Relaxed structures from a DFT study of these cases:
- a 2-atom Au cluster on Si(111), with one CH3 on each top Si atom
- a single Au adatom on Si(111), with one CH3 on each top Si atom
- a 3-atom Au cluster on Si(111), with one CH3 on each top Si atom
- a 4-atom Au cluster on Si(111), with one CH3 on each top Si atom
- a 5-atom Au cluster on Si(111), with one CH3 on each top Si atom
- a 6-atom Au cluster on Si(111), with one CH3 on each top Si atom

They can include metastable forms and reference structures, such as a clean host or a free molecule. Learned potentials proposed many of the starting structures, and made any amorphous part.

A slab (Au5C9H36Si54, net moment 0.7 μB), relaxed in r2SCAN+rVV10 with the first 27 atoms held:
104
Lattice="11.531 0 0 -5.7655 9.9861 0 0 0 29.4" pbc="T T F"
H 1.919 1.111 2
H 5.762 1.111 2
H 9.606 1.111 2
H -0.003 4.44 2
H 3.841 4.44 2
H 7.684 4.44 2
H -1.925 7.769 2
H 1.919 7.769 2
H 5.762 7.769 2
Si 1.919 1.111 3.496
Si 5.762 1.111 3.496
Si 9.606 1.111 3.496
Si -0.003 4.44 3.496
Si 3.841 4.44 3.496
Si 7.684 4.44 3.496
Si -1.925 7.769 3.496
Si 1.919 7.769 3.496
Si 5.762 7.769 3.496
Si 3.841 0.002 4.28
Si 7.684 0.002 4.28
Si 11.528 0.002 4.28
Si 1.919 3.33 4.28
Si 5.762 3.33 4.28
Si 9.606 3.33 4.28
Si -0.003 6.659 4.28
Si 3.841 6.659 4.28
Si 7.684 6.659 4.28
Si -0.001 0.001 6.628
Si 3.842 0.001 6.627
Si -1.922 3.328 6.626
Si 1.92 3.329 6.628
Si 5.763 3.329 6.626
Si -3.845 6.659 6.626
Si 0.002 6.657 6.624
Si 3.839 6.66 6.625
Si 1.922 9.984 6.625
Si -0.001 2.22 7.419
Si 3.841 2.22 7.416
Si 7.686 2.216 7.408
Si -1.92 5.549 7.408
Si 1.921 5.548 7.418
Si 5.759 5.552 7.407
Si -3.845 8.877 7.416
Si 0 8.876 7.411
Si 3.843 8.877 7.42
Si 5.76 5.551 9.749
Si 0.002 2.218 9.768
Si 3.845 2.219 9.764
Si 7.689 2.215 9.751
Si -1.917 5.548 9.751
Si 1.925 5.545 9.768
Si -3.843 8.876 9.764
Si 0.005 8.874 9.756
Si 3.849 8.876 9.77
Si 5.768 1.106 10.547
Si 7.684 4.441 10.515
Si -1.918 7.766 10.548
Si 1.924 1.108 10.562
Si 9.608 1.112 10.56
Si -0.001 4.439 10.559
Si 3.849 4.437 10.563
Si 1.924 7.766 10.559
Si 5.77 7.763 10.566
C 5.761 1.101 12.449
C 7.666 4.452 12.403
C 1.923 1.107 12.466
C 9.594 1.125 12.465
C -0.004 4.443 12.464
C 3.854 4.437 12.465
C -1.917 7.764 12.45
C 1.918 7.768 12.461
C 5.77 7.762 12.468
H 6.362 0.283 12.849
H 4.744 0.99 12.832
H 8.575 1.023 12.848
H 6.166 2.034 12.849
H 8.282 3.651 12.819
H 6.655 4.316 12.794
H 8.049 5.393 12.803
H -1.329 6.934 12.849
H 0.905 7.649 12.849
H -2.931 7.655 12.842
H -1.501 8.693 12.846
H 2.508 0.273 12.857
H 10.191 0.306 12.873
H 0.907 1.015 12.856
H 2.35 2.031 12.859
H 9.996 2.062 12.857
H 0.588 3.618 12.863
H 4.464 3.622 12.864
H -1.021 4.343 12.86
H 2.843 4.321 12.86
H 0.411 5.374 12.854
H 4.263 5.369 12.861
H 2.526 6.952 12.856
H 6.379 6.95 12.873
H 4.759 7.645 12.861
H 2.319 8.704 12.854
H 6.17 8.7 12.858
Au 8.233 2.504 15.41
Au -1.875 4.708 15.413
Au 5.591 2.713 15.535
Au -3.144 7.032 15.598
Au 6.925 4.912 15.687

A slab (Au5C9H36Si54, net moment 0.7 μB), relaxed in r2SCAN+rVV10 with the first 27 atoms held:
104
Lattice="11.531 0 0 -5.7655 9.9861 0 0 0 29.4" pbc="T T F"
H 1.919 1.111 2
H 5.762 1.111 2
H 9.606 1.111 2
H -0.003 4.44 2
H 3.841 4.44 2
H 7.684 4.44 2
H -1.925 7.769 2
H 1.919 7.769 2
H 5.762 7.769 2
Si 1.919 1.111 3.496
Si 5.762 1.111 3.496
Si 9.606 1.111 3.496
Si -0.003 4.44 3.496
Si 3.841 4.44 3.496
Si 7.684 4.44 3.496
Si -1.925 7.769 3.496
Si 1.919 7.769 3.496
Si 5.762 7.769 3.496
Si 3.841 0.002 4.28
Si 7.684 0.002 4.28
Si 11.528 0.002 4.28
Si 1.919 3.33 4.28
Si 5.762 3.33 4.28
Si 9.606 3.33 4.28
Si -0.003 6.659 4.28
Si 3.841 6.659 4.28
Si 7.684 6.659 4.28
Si 3.841 0.003 6.627
Si 7.687 0.001 6.625
Si 11.524 0.004 6.626
Si 1.919 3.331 6.629
Si 5.763 3.33 6.628
Si 9.608 3.328 6.625
Si -0.002 6.658 6.627
Si 3.84 6.659 6.629
Si 7.683 6.659 6.627
Si -0.001 2.221 7.422
Si 3.841 2.221 7.419
Si 7.686 2.219 7.413
Si -1.924 5.545 7.408
Si 1.92 5.549 7.422
Si 5.763 5.55 7.418
Si -3.851 8.882 7.408
Si 0.001 8.879 7.41
Si 3.841 8.877 7.422
Si 0.001 2.22 9.773
Si 3.841 2.22 9.768
Si 7.688 2.217 9.759
Si -1.924 5.544 9.751
Si 1.919 5.549 9.773
Si 5.763 5.549 9.766
Si -3.854 8.881 9.75
Si 0 8.878 9.754
Si 3.841 8.874 9.772
Si -1.929 7.768 10.517
Si 1.923 1.107 10.569
Si 5.767 1.109 10.553
Si 9.609 1.11 10.563
Si -0.005 4.442 10.566
Si 3.844 4.439 10.567
Si 7.688 4.436 10.55
Si 1.915 7.768 10.568
Si 5.767 7.767 10.567
C -1.949 7.778 12.403
C 1.924 1.107 12.47
C 5.772 1.108 12.455
C 9.605 1.114 12.466
C 3.846 4.438 12.47
C 7.685 4.432 12.451
C -0.015 4.454 12.469
C 1.919 7.776 12.471
C 5.774 7.77 12.469
H 6.189 2.037 12.849
H 6.671 4.319 12.84
H -1.339 6.974 12.82
H -2.961 7.649 12.794
H -1.561 8.717 12.804
H 2.534 0.295 12.875
H 6.362 0.279 12.851
H 10.215 0.299 12.86
H 0.914 0.991 12.867
H 4.759 0.999 12.851
H 8.594 0.995 12.858
H 2.327 2.045 12.859
H 10.007 2.05 12.856
H 0.586 3.638 12.874
H 4.439 3.608 12.86
H 8.291 3.616 12.85
H -1.031 4.348 12.858
H 2.834 4.34 12.865
H 0.384 5.392 12.86
H 4.27 5.365 12.862
H 8.088 5.366 12.851
H 2.52 6.954 12.865
H 6.383 6.955 12.87
H 0.908 7.672 12.88
H 4.764 7.656 12.867
H 2.337 8.708 12.856
H 6.186 8.701 12.863
Au -0.115 8.016 15.441
Au 4.394 0.365 15.541
Au -1.555 5.826 15.452
Au 7.336 6.048 15.56
Au -2.857 8.25 15.654

A slab (Au5C9H36Si54, net moment 1 μB), relaxed in r2SCAN+rVV10 with the first 27 atoms held:
104
Lattice="11.531 0 0 -5.7655 9.9861 0 0 0 29.4" pbc="T T F"
H 1.919 1.111 2
H 5.762 1.111 2
H 9.606 1.111 2
H -0.003 4.44 2
H 3.841 4.44 2
H 7.684 4.44 2
H -1.925 7.769 2
H 1.919 7.769 2
H 5.762 7.769 2
Si 1.919 1.111 3.496
Si 5.762 1.111 3.496
Si 9.606 1.111 3.496
Si -0.003 4.44 3.496
Si 3.841 4.44 3.496
Si 7.684 4.44 3.496
Si -1.925 7.769 3.496
Si 1.919 7.769 3.496
Si 5.762 7.769 3.496
Si 3.841 0.002 4.28
Si 7.684 0.002 4.28
Si 11.528 0.002 4.28
Si 1.919 3.33 4.28
Si 5.762 3.33 4.28
Si 9.606 3.33 4.28
Si -0.003 6.659 4.28
Si 3.841 6.659 4.28
Si 7.684 6.659 4.28
Si -0.001 0.003 6.628
Si 3.838 0.004 6.628
Si 7.684 0.003 6.629
Si 1.918 3.325 6.626
Si 5.761 3.33 6.63
Si 9.606 3.33 6.63
Si -0.005 6.659 6.628
Si 3.841 6.658 6.629
Si 7.684 6.659 6.63
Si -0.004 2.22 7.417
Si 3.839 2.221 7.416
Si 7.684 2.223 7.413
Si -1.925 5.55 7.416
Si 1.918 5.543 7.402
Si 5.762 5.549 7.414
Si -3.846 8.878 7.414
Si -0.007 8.88 7.406
Si 3.843 8.88 7.407
Si 1.917 5.531 9.747
Si -0.005 2.218 9.769
Si 3.84 2.22 9.768
Si 7.684 2.222 9.762
Si -1.925 5.548 9.768
Si 5.763 5.544 9.766
Si -3.843 8.882 9.767
Si -0.008 8.883 9.754
Si 3.844 8.882 9.755
Si 1.917 7.757 10.495
Si 5.764 7.767 10.542
Si 1.918 1.112 10.564
Si 5.764 1.114 10.554
Si 9.601 1.112 10.557
Si -0.005 4.438 10.559
Si 3.84 4.439 10.558
Si 7.684 4.439 10.559
Si -1.923 7.769 10.555
C 1.907 7.742 12.402
C 1.916 1.102 12.47
C 5.763 1.122 12.457
C 9.59 1.119 12.459
C -0.006 4.44 12.463
C 3.828 4.444 12.463
C 7.677 4.448 12.464
C -1.917 7.776 12.468
C 5.762 7.773 12.459
H 6.156 2.061 12.85
H 2.814 4.319 12.848
H 2.542 6.952 12.804
H 0.893 7.603 12.781
H 4.737 7.636 12.825
H -1.484 8.711 12.843
H 2.286 8.708 12.76
H 6.142 8.729 12.831
H 2.54 0.294 12.859
H 6.375 0.313 12.864
H 10.203 0.311 12.868
H 0.906 0.966 12.862
H 4.753 0.993 12.852
H 8.581 0.987 12.855
H 2.304 2.041 12.868
H 9.981 2.058 12.854
H 0.597 3.62 12.857
H 4.439 3.631 12.86
H 8.278 3.63 12.865
H -1.02 4.323 12.851
H 6.663 4.338 12.852
H 0.398 5.372 12.861
H 4.221 5.381 12.861
H 8.085 5.383 12.852
H -1.322 6.949 12.862
H 6.379 6.971 12.866
H -2.928 7.687 12.869
Au 4.562 8.655 15.124
Au 1.954 8.761 15.155
Au -0.639 8.891 15.291
Au 3.393 9.546 17.309
Au 0.755 9.679 17.401

A slab (Au5C9H36Si54, net moment 1 μB), relaxed in r2SCAN+rVV10 with the first 27 atoms held:
104
Lattice="11.531 0 0 -5.7655 9.9861 0 0 0 29.4" pbc="T T F"
H 1.919 1.111 2
H 5.762 1.111 2
H 9.606 1.111 2
H -0.003 4.44 2
H 3.841 4.44 2
H 7.684 4.44 2
H -1.925 7.769 2
H 1.919 7.769 2
H 5.762 7.769 2
Si 1.919 1.111 3.496
Si 5.762 1.111 3.496
Si 9.606 1.111 3.496
Si -0.003 4.44 3.496
Si 3.841 4.44 3.496
Si 7.684 4.44 3.496
Si -1.925 7.769 3.496
Si 1.919 7.769 3.496
Si 5.762 7.769 3.496
Si 3.841 0.002 4.28
Si 7.684 0.002 4.28
Si 11.528 0.002 4.28
Si 1.919 3.33 4.28
Si 5.762 3.33 4.28
Si 9.606 3.33 4.28
Si -0.003 6.659 4.28
Si 3.841 6.659 4.28
Si 7.684 6.659 4.28
Si 3.842 0.002 6.629
Si 7.682 0.001 6.627
Si 11.527 0.003 6.63
Si 1.917 3.331 6.63
Si 5.761 3.33 6.629
Si 9.606 3.33 6.629
Si -0.001 6.659 6.627
Si 3.838 6.66 6.629
Si 7.684 6.659 6.629
Si -0.005 2.221 7.417
Si 3.838 2.221 7.412
Si 7.683 2.219 7.407
Si 1.918 5.55 7.416
Si -1.922 5.551 7.407
Si 5.76 5.551 7.41
Si -3.846 8.879 7.41
Si -0.004 8.876 7.414
Si 3.839 8.881 7.411
Si -0.006 2.223 9.769
Si 3.838 2.221 9.761
Si 7.681 2.217 9.755
Si 5.759 5.549 9.76
Si -1.915 5.555 9.754
Si 1.92 5.55 9.767
Si -3.839 8.886 9.761
Si -0.003 8.877 9.765
Si 3.83 8.887 9.762
Si 5.758 1.11 10.547
Si 7.692 4.442 10.519
Si 5.76 7.779 10.522
Si 1.917 1.115 10.558
Si 9.601 1.117 10.562
Si -0.002 4.441 10.558
Si 3.839 4.437 10.556
Si -1.925 7.768 10.558
Si 1.918 7.768 10.561
C 7.701 4.431 12.424
C 5.761 7.787 12.444
C 1.913 1.105 12.463
C 5.756 1.105 12.45
C 9.588 1.121 12.47
C -0.005 4.442 12.463
C 3.831 4.424 12.459
C -1.925 7.761 12.463
C 1.928 7.774 12.468
H 6.378 0.296 12.841
H 8.312 3.617 12.816
H 2.82 4.294 12.849
H 6.674 4.29 12.789
H 8.076 5.37 12.836
H 6.399 6.959 12.785
H 4.738 7.644 12.806
H 6.156 8.723 12.842
H 2.514 0.282 12.853
H 10.18 0.296 12.871
H 0.899 0.994 12.851
H 4.749 0.974 12.851
H 8.57 1.022 12.858
H 2.322 2.035 12.863
H 6.148 2.043 12.851
H 10.002 2.05 12.865
H 0.602 3.625 12.855
H 4.448 3.615 12.858
H -1.017 4.325 12.855
H 0.4 5.376 12.856
H 4.223 5.358 12.869
H -1.305 6.951 12.85
H 2.541 6.961 12.863
H -2.932 7.625 12.861
H 0.919 7.653 12.865
H -1.534 8.7 12.859
H 2.327 8.714 12.855
Au 5.661 6.522 14.961
Au 6.46 4.042 15.209
Au 7.194 1.59 15.566
Au 5.44 5.409 17.319
Au 6.212 2.901 17.659

A slab (Au5C9H36Si54, net moment 0.6 μB), relaxed in PBEsol with the first 27 atoms held:
104
Lattice="11.531 0 0 -5.7655 9.9861 0 0 0 29.4" pbc="T T F"
H 1.919 1.111 2
H 5.762 1.111 2
H 9.606 1.111 2
H -0.003 4.44 2
H 3.841 4.44 2
H 7.684 4.44 2
H -1.925 7.769 2
H 1.919 7.769 2
H 5.762 7.769 2
Si 1.919 1.111 3.496
Si 5.762 1.111 3.496
Si 9.606 1.111 3.496
Si -0.003 4.44 3.496
Si 3.841 4.44 3.496
Si 7.684 4.44 3.496
Si -1.925 7.769 3.496
Si 1.919 7.769 3.496
Si 5.762 7.769 3.496
Si 3.841 0.002 4.28
Si 7.684 0.002 4.28
Si 11.528 0.002 4.28
Si 1.919 3.33 4.28
Si 5.762 3.33 4.28
Si 9.606 3.33 4.28
Si -0.003 6.659 4.28
Si 3.841 6.659 4.28
Si 7.684 6.659 4.28
Si 3.84 0.002 6.625
Si 7.686 0.001 6.623
Si 11.524 0.004 6.623
Si 1.919 3.331 6.626
Si 5.762 3.331 6.625
Si 9.607 3.329 6.622
Si -0.003 6.659 6.624
Si 3.84 6.659 6.625
Si 7.683 6.66 6.624
Si -0.002 2.222 7.416
Si 3.84 2.221 7.415
Si 7.685 2.22 7.41
Si -1.925 5.547 7.407
Si 1.918 5.55 7.417
Si 5.761 5.55 7.414
Si -3.852 8.881 7.407
Si -0.001 8.879 7.41
Si 3.84 8.877 7.417
Si -1.926 5.547 9.748
Si -3.853 8.88 9.747
Si 0 2.222 9.763
Si 3.84 2.22 9.76
Si 7.684 2.219 9.753
Si 5.762 5.55 9.759
Si 1.916 5.551 9.765
Si -0.004 8.879 9.752
Si 3.84 8.874 9.764
Si 7.685 4.438 10.549
Si -1.931 7.769 10.527
Si 1.921 1.107 10.561
Si 5.763 1.11 10.553
Si 9.607 1.111 10.553
Si -0.007 4.442 10.561
Si 3.84 4.44 10.556
Si 1.913 7.77 10.565
Si 5.765 7.767 10.563
C 7.681 4.427 12.447
C -1.948 7.778 12.412
C 1.92 1.116 12.46
C 5.78 1.112 12.453
C 9.607 1.117 12.453
C 3.844 4.439 12.457
C -0.013 4.455 12.462
C 1.927 7.78 12.466
C 5.767 7.774 12.462
H 6.411 0.299 12.847
H 10.254 0.318 12.849
H 8.592 0.958 12.848
H 2.287 2.08 12.846
H 6.169 2.066 12.841
H 9.977 2.077 12.844
H 4.471 3.623 12.848
H 8.32 3.622 12.842
H 6.662 4.271 12.835
H -1.303 6.991 12.84
H -2.963 7.61 12.81
H -1.592 8.739 12.819
H 2.322 8.735 12.847
H 2.566 0.325 12.877
H 0.904 0.96 12.855
H 4.768 0.962 12.871
H 0.623 3.653 12.867
H -1.033 4.314 12.859
H 2.826 4.304 12.854
H 0.355 5.415 12.858
H 4.239 5.389 12.851
H 8.052 5.378 12.866
H 2.563 6.971 12.858
H 6.407 6.978 12.88
H 0.916 7.645 12.894
H 4.749 7.626 12.856
H 6.145 8.731 12.855
Au -1.508 5.81 15.497
Au -0.073 7.985 15.475
Au 4.441 0.332 15.567
Au 7.389 6.035 15.61
Au -2.792 8.217 15.687

A slab (Au5C9H36Si54, net moment 0.6 μB), relaxed in rev-vdW-DF2 with the first 27 atoms held:
104
Lattice="11.531 0 0 -5.7655 9.9861 0 0 0 29.4" pbc="T T F"
H 1.919 1.111 2
H 5.762 1.111 2
H 9.606 1.111 2
H -0.003 4.44 2
H 3.841 4.44 2
H 7.684 4.44 2
H -1.925 7.769 2
H 1.919 7.769 2
H 5.762 7.769 2
Si 1.919 1.111 3.496
Si 5.762 1.111 3.496
Si 9.606 1.111 3.496
Si -0.003 4.44 3.496
Si 3.841 4.44 3.496
Si 7.684 4.44 3.496
Si -1.925 7.769 3.496
Si 1.919 7.769 3.496
Si 5.762 7.769 3.496
Si 3.841 0.002 4.28
Si 7.684 0.002 4.28
Si 11.528 0.002 4.28
Si 1.919 3.33 4.28
Si 5.762 3.33 4.28
Si 9.606 3.33 4.28
Si -0.003 6.659 4.28
Si 3.841 6.659 4.28
Si 7.684 6.659 4.28
Si 3.841 0.002 6.636
Si 7.686 0.001 6.633
Si 11.525 0.004 6.634
Si 1.919 3.331 6.637
Si 5.762 3.33 6.636
Si 9.607 3.329 6.633
Si -0.002 6.658 6.635
Si 3.841 6.659 6.636
Si 7.684 6.659 6.635
Si -0.002 2.221 7.439
Si 3.841 2.221 7.438
Si 7.686 2.219 7.432
Si -1.924 5.546 7.429
Si 1.92 5.55 7.439
Si 5.762 5.55 7.437
Si -3.851 8.881 7.429
Si 0 8.879 7.431
Si 3.841 8.878 7.439
Si 0 2.221 9.796
Si 3.84 2.22 9.793
Si 7.686 2.219 9.785
Si -1.924 5.546 9.779
Si 1.919 5.549 9.796
Si 5.763 5.549 9.792
Si -3.851 8.88 9.779
Si -0.002 8.878 9.783
Si 3.841 8.876 9.796
Si 1.921 1.107 10.599
Si 5.765 1.11 10.588
Si 9.607 1.111 10.596
Si -0.005 4.441 10.597
Si 3.842 4.439 10.599
Si 7.687 4.438 10.585
Si -1.929 7.768 10.564
Si 1.915 7.769 10.6
Si 5.766 7.768 10.599
C 1.922 1.111 12.509
C 5.778 1.109 12.497
C 9.607 1.116 12.507
C 3.846 4.438 12.511
C 7.685 4.431 12.493
C -0.011 4.454 12.507
C -1.944 7.777 12.46
C 1.922 7.776 12.511
C 5.77 7.773 12.509
H 2.556 0.309 12.916
H 6.399 0.291 12.89
H 10.241 0.31 12.904
H 0.907 0.967 12.907
H 4.766 0.972 12.908
H 8.592 0.972 12.903
H 2.303 2.065 12.899
H 6.177 2.055 12.89
H 9.989 2.07 12.899
H 0.615 3.647 12.913
H 4.463 3.617 12.904
H 8.315 3.622 12.891
H -1.029 4.325 12.904
H 2.829 4.316 12.909
H 6.667 4.288 12.884
H 0.373 5.407 12.899
H 4.251 5.381 12.906
H 8.067 5.379 12.902
H -1.311 6.981 12.879
H 2.545 6.96 12.906
H 6.399 6.968 12.916
H -2.961 7.625 12.853
H 4.753 7.637 12.906
H 0.909 7.653 12.926
H -1.576 8.732 12.86
H 2.326 8.723 12.897
H 6.16 8.722 12.903
Au -1.566 5.818 15.672
Au -0.117 8.028 15.658
Au 4.372 0.406 15.756
Au 7.29 6.038 15.788
Au -2.889 8.264 15.815

A slab (Au5C9H36Si54, net moment 0.9 μB), relaxed in PBEsol with the first 27 atoms held:
104
Lattice="11.531 0 0 -5.7655 9.9861 0 0 0 29.4" pbc="T T F"
H 1.919 1.111 2
H 5.762 1.111 2
H 9.606 1.111 2
H -0.003 4.44 2
H 3.841 4.44 2
H 7.684 4.44 2
H -1.925 7.769 2
H 1.919 7.769 2
H 5.762 7.769 2
Si 1.919 1.111 3.496
Si 5.762 1.111 3.496
Si 9.606 1.111 3.496
Si -0.003 4.44 3.496
Si 3.841 4.44 3.496
Si 7.684 4.44 3.496
Si -1.925 7.769 3.496
Si 1.919 7.769 3.496
Si 5.762 7.769 3.496
Si 3.841 0.002 4.28
Si 7.684 0.002 4.28
Si 11.528 0.002 4.28
Si 1.919 3.33 4.28
Si 5.762 3.33 4.28
Si 9.606 3.33 4.28
Si -0.003 6.659 4.28
Si 3.841 6.659 4.28
Si 7.684 6.659 4.28
Si -0.001 0.002 6.624
Si 3.839 0.003 6.624
Si 7.684 0.002 6.625
Si 1.918 3.325 6.622
Si 5.761 3.33 6.625
Si 9.607 3.331 6.626
Si -0.004 6.659 6.625
Si 3.841 6.659 6.625
Si 7.684 6.659 6.626
Si -0.004 2.22 7.412
Si 3.84 2.221 7.411
Si 7.684 2.222 7.408
Si 1.918 5.544 7.399
Si 5.762 5.55 7.411
Si -1.925 5.55 7.412
Si -3.846 8.878 7.411
Si -0.006 8.88 7.405
Si 3.843 8.879 7.405
Si 1.918 5.533 9.741
Si -0.007 8.881 9.749
Si -0.005 2.217 9.759
Si 3.841 2.218 9.758
Si 7.685 2.22 9.753
Si -1.925 5.549 9.76
Si 5.763 5.545 9.758
Si -3.843 8.879 9.76
Si 3.844 8.88 9.751
Si 5.765 1.113 10.549
Si -0.004 4.437 10.549
Si 3.84 4.438 10.549
Si 1.917 7.757 10.501
Si 5.764 7.767 10.543
Si 1.918 1.111 10.554
Si 9.602 1.111 10.552
Si 7.685 4.438 10.55
Si -1.922 7.769 10.555
C 5.763 1.123 12.448
C 1.906 7.736 12.406
C 1.918 1.102 12.457
C 9.591 1.12 12.451
C -0.005 4.436 12.452
C 3.83 4.441 12.452
C 7.679 4.446 12.453
C -1.916 7.769 12.465
C 5.763 7.772 12.458
H 2.579 0.311 12.849
H 4.75 0.955 12.848
H 6.124 2.087 12.841
H 9.949 2.084 12.846
H 0.635 3.632 12.847
H -1.023 4.279 12.842
H 2.812 4.276 12.839
H 6.66 4.296 12.844
H 8.054 5.405 12.843
H 2.576 6.96 12.807
H 0.888 7.56 12.791
H 4.736 7.6 12.837
H 2.254 8.722 12.778
H 6.113 8.75 12.833
H 6.409 0.332 12.867
H 10.235 0.328 12.873
H 0.904 0.926 12.853
H 8.577 0.949 12.85
H 2.274 2.065 12.857
H 4.476 3.643 12.85
H 8.316 3.644 12.856
H 0.367 5.392 12.853
H 4.19 5.401 12.853
H -1.287 6.955 12.859
H 6.417 6.985 12.865
H -2.933 7.641 12.868
H -1.511 8.724 12.858
Au 4.558 8.665 15.117
Au 1.961 8.783 15.154
Au -0.623 8.894 15.289
Au 3.391 9.544 17.31
Au 0.768 9.676 17.401

A slab (Au5C9H36Si54, net moment 0.8 μB), relaxed in rev-vdW-DF2 with the first 27 atoms held:
104
Lattice="11.531 0 0 -5.7655 9.9861 0 0 0 29.4" pbc="T T F"
H 1.919 1.111 2
H 5.762 1.111 2
H 9.606 1.111 2
H -0.003 4.44 2
H 3.841 4.44 2
H 7.684 4.44 2
H -1.925 7.769 2
H 1.919 7.769 2
H 5.762 7.769 2
Si 1.919 1.111 3.496
Si 5.762 1.111 3.496
Si 9.606 1.111 3.496
Si -0.003 4.44 3.496
Si 3.841 4.44 3.496
Si 7.684 4.44 3.496
Si -1.925 7.769 3.496
Si 1.919 7.769 3.496
Si 5.762 7.769 3.496
Si 3.841 0.002 4.28
Si 7.684 0.002 4.28
Si 11.528 0.002 4.28
Si 1.919 3.33 4.28
Si 5.762 3.33 4.28
Si 9.606 3.33 4.28
Si -0.003 6.659 4.28
Si 3.841 6.659 4.28
Si 7.684 6.659 4.28
Si 3.841 0.002 6.635
Si 7.684 0.001 6.636
Si 11.529 0 6.636
Si 1.918 3.326 6.634
Si 5.762 3.329 6.636
Si 9.607 3.329 6.636
Si -0.003 6.658 6.636
Si 3.841 6.658 6.636
Si 7.685 6.657 6.636
Si -0.003 2.219 7.436
Si 3.84 2.22 7.435
Si 7.685 2.221 7.432
Si -1.924 5.548 7.434
Si 1.918 5.545 7.427
Si 5.762 5.548 7.433
Si -3.846 8.877 7.432
Si -0.004 8.878 7.431
Si 3.841 8.878 7.432
Si -0.004 2.217 9.793
Si 3.841 2.218 9.791
Si 7.686 2.219 9.786
Si -1.924 5.547 9.79
Si 1.919 5.541 9.78
Si 5.763 5.544 9.788
Si -3.845 8.877 9.788
Si -0.004 8.879 9.786
Si 3.842 8.878 9.788
Si 1.919 1.108 10.594
Si 5.765 1.112 10.589
Si 9.604 1.11 10.594
Si -0.002 4.438 10.591
Si 3.84 4.438 10.591
Si 7.685 4.437 10.591
Si -1.924 7.768 10.589
Si 1.918 7.761 10.566
Si 5.763 7.765 10.582
C 1.923 1.1 12.506
C 5.767 1.122 12.497
C 9.593 1.117 12.502
C -0.002 4.433 12.503
C 3.837 4.443 12.503
C 7.682 4.441 12.503
C 1.904 7.732 12.473
C -1.925 7.754 12.503
C 5.774 7.768 12.495
H 2.562 0.296 12.896
H 6.399 0.32 12.906
H 10.218 0.311 12.915
H 0.909 0.949 12.904
H 4.754 0.976 12.898
H 8.576 0.972 12.896
H 2.302 2.052 12.905
H 6.148 2.075 12.889
H 9.973 2.069 12.898
H 0.621 3.616 12.894
H 4.465 3.633 12.901
H 8.301 3.624 12.902
H -1.019 4.295 12.896
H 2.82 4.303 12.897
H 6.664 4.313 12.896
H 0.39 5.377 12.905
H 4.221 5.394 12.898
H 8.079 5.388 12.896
H -1.326 6.918 12.89
H 2.552 6.938 12.868
H 6.401 6.957 12.892
H -2.946 7.649 12.896
H 0.888 7.563 12.857
H 4.758 7.641 12.899
H -1.499 8.684 12.912
H 2.261 8.689 12.888
H 6.169 8.721 12.877
Au 4.574 8.858 15.544
Au 1.963 8.976 15.536
Au -0.642 9.1 15.652
Au 9.149 0.028 17.655
Au 6.504 0.16 17.712

A slab (Au6C9H36Si54), relaxed in r2SCAN+rVV10 with the first 27 atoms held:
105
Lattice="11.531 0 0 -5.7655 9.9861 0 0 0 29.4" pbc="T T F"
H 1.919 1.111 2
H 5.762 1.111 2
H 9.606 1.111 2
H -0.003 4.44 2
H 3.841 4.44 2
H 7.684 4.44 2
H -1.925 7.769 2
H 1.919 7.769 2
H 5.762 7.769 2
Si 1.919 1.111 3.496
Si 5.762 1.111 3.496
Si 9.606 1.111 3.496
Si -0.003 4.44 3.496
Si 3.841 4.44 3.496
Si 7.684 4.44 3.496
Si -1.925 7.769 3.496
Si 1.919 7.769 3.496
Si 5.762 7.769 3.496
Si 3.841 0.002 4.28
Si 7.684 0.002 4.28
Si 11.528 0.002 4.28
Si 1.919 3.33 4.28
Si 5.762 3.33 4.28
Si 9.606 3.33 4.28
Si -0.003 6.659 4.28
Si 3.841 6.659 4.28
Si 7.684 6.659 4.28
Si 3.841 0.001 6.627
Si 7.687 0.002 6.625
Si 11.527 0.002 6.625
Si 1.919 3.329 6.628
Si 5.763 3.329 6.628
Si 9.607 3.327 6.625
Si -0.002 6.658 6.627
Si 3.841 6.659 6.628
Si 7.684 6.658 6.627
Si -0.003 2.219 7.412
Si 3.842 2.22 7.411
Si 7.686 2.219 7.413
Si -1.924 5.545 7.404
Si 1.92 5.548 7.411
Si 5.763 5.548 7.411
Si -3.849 8.879 7.404
Si 0.001 8.879 7.404
Si 3.842 8.878 7.412
Si -1.923 5.543 9.749
Si -3.849 8.88 9.749
Si 0.004 8.88 9.749
Si -0.002 2.22 9.763
Si 3.842 2.221 9.761
Si 7.686 2.219 9.764
Si 1.923 5.548 9.761
Si 5.763 5.547 9.761
Si 3.843 8.878 9.763
Si 1.922 1.11 10.546
Si 5.764 1.109 10.548
Si 0 4.44 10.547
Si 7.687 4.439 10.547
Si -1.922 7.767 10.51
Si 1.921 7.767 10.546
Si 5.766 7.766 10.547
Si 9.608 1.11 10.557
Si 3.843 4.439 10.554
C -1.923 7.766 12.405
C 1.923 1.107 12.454
C 5.766 1.104 12.455
C 9.607 1.109 12.469
C -0.005 4.439 12.455
C 3.842 4.438 12.46
C 7.687 4.442 12.454
C 1.917 7.765 12.454
C 5.765 7.77 12.455
H 2.532 0.288 12.845
H 6.381 0.285 12.839
H 0.908 0.979 12.841
H 8.309 3.631 12.843
H -1.022 4.316 12.838
H 8.084 5.381 12.846
H -1.307 6.957 12.804
H -2.933 7.636 12.802
H 0.902 7.649 12.844
H 4.754 7.647 12.849
H -1.532 8.704 12.806
H 2.315 8.705 12.844
H 6.167 8.712 12.84
H 10.191 0.272 12.858
H 4.759 0.968 12.855
H 8.59 1.021 12.856
H 2.32 2.041 12.853
H 6.163 2.041 12.853
H 10.04 2.034 12.859
H 0.606 3.625 12.851
H 4.438 3.611 12.851
H 2.828 4.335 12.85
H 6.678 4.313 12.851
H 0.382 5.378 12.857
H 4.26 5.367 12.852
H 2.524 6.95 12.852
H 6.385 6.965 12.857
Au -1.925 4.777 15.438
Au 0.681 9.248 15.436
Au -4.494 9.269 15.425
Au -3.296 6.974 15.555
Au -0.536 6.963 15.555
Au -1.907 9.358 15.553
